Relaxed crystal structures

BaLaAlTiO6 (R3), relaxed in r2SCAN:
{"group": "R3", "cell": {"a": 5.509, "c": 13.488}, "sites": [["Al", "3a", 0, 0, 0], ["Ti", "3a", 0, 0, 0.5004], ["Ba", "3a", 0, 0, 0.25], ["La", "3a", 0, 0, 0.7506], ["O", "9b", 0.5123, 0.0037, 0.2504], ["O", "9b", 0.4708, -0.0036, 0.7489]]}

BaLaAlTiO6 (P4/nmm), relaxed in r2SCAN:
{"group": "P4/nmm", "origin": 2, "cell": {"a": 5.513, "c": 7.771}, "sites": [["La", "2a", 0.75, 0.25, 0], ["Ba", "2b", 0.75, 0.25, 0.5], ["Ti", "2c", 0.25, 0.25, 0.2495], ["Al", "2c", 0.25, 0.25, 0.7536], ["O", "2c", 0.25, 0.25, 0.5019], ["O", "2c", 0.25, 0.25, 0.9978], ["O", "8j", 0.5028, 0.5028, 0.234]]}

BaPrAlTiO6 (P21/m), relaxed in r2SCAN:
{"group": "P2_1/m", "cell": {"a": 5.5, "b": 5.497, "c": 7.749, "beta": 90.02}, "sites": [["Pr", "2e", 0.7536, 0.25, 0], ["Ba", "2e", 0.7508, 0.25, 0.4999], ["Ti", "2e", 0.2489, 0.25, 0.248], ["Al", "2e", 0.2499, 0.25, 0.7543], ["O", "2e", 0.257, 0.25, 0.5019], ["O", "2e", 0.2329, 0.25, 0.9976], ["O", "4f", 0.5034, 0.503, 0.2261], ["O", "4f", 0.9975, 0.5029, 0.238]]}

BaLaRhTiO6 (P21/m), relaxed in r2SCAN:
{"group": "P2_1/m", "cell": {"a": 5.631, "b": 5.598, "c": 7.924, "beta": 89.96}, "sites": [["La", "2e", 0.7532, 0.25, -0.0006], ["Ba", "2e", 0.7538, 0.25, 0.4991], ["Ti", "2e", 0.247, 0.25, 0.2508], ["Rh", "2e", 0.2503, 0.25, 0.7529], ["O", "2e", 0.2784, 0.25, 0.4885], ["O", "2e", 0.2, 0.25, 0], ["O", "4f", 0.495, 0.4947, 0.2105], ["O", "4f", 0.0059, 0.4962, 0.251]]}

BaLaGaTiO6 (P21/m), relaxed in r2SCAN:
{"group": "P2_1/m", "cell": {"a": 5.587, "b": 5.577, "c": 7.869, "beta": 90.05}, "sites": [["La", "2e", 0.7549, 0.25, -0.0001], ["Ba", "2e", 0.7523, 0.25, 0.4998], ["Ti", "2e", 0.2471, 0.25, 0.2481], ["Ga", "2e", 0.251, 0.25, 0.7515], ["O", "2e", 0.267, 0.25, 0.496], ["O", "2e", 0.2147, 0.25, 0.0008], ["O", "4f", 0.4986, 0.4981, 0.2193], ["O", "4f", 0.0025, 0.4983, 0.2456]]}

BaLaAlTiO6 (P42/mmc), relaxed in r2SCAN:
{"group": "P4_2/mmc", "cell": {"a": 5.526, "c": 7.728}, "sites": [["Al", "2c", 0, 0.5, 0], ["Ti", "2d", 0, 0.5, 0.5], ["La", "2e", 0, 0, 0.25], ["Ba", "2f", 0.5, 0.5, 0.25], ["O", "4i", 0, 0.5, 0.2471], ["O", "8q", 0.2373, 0.2424, 0]]}
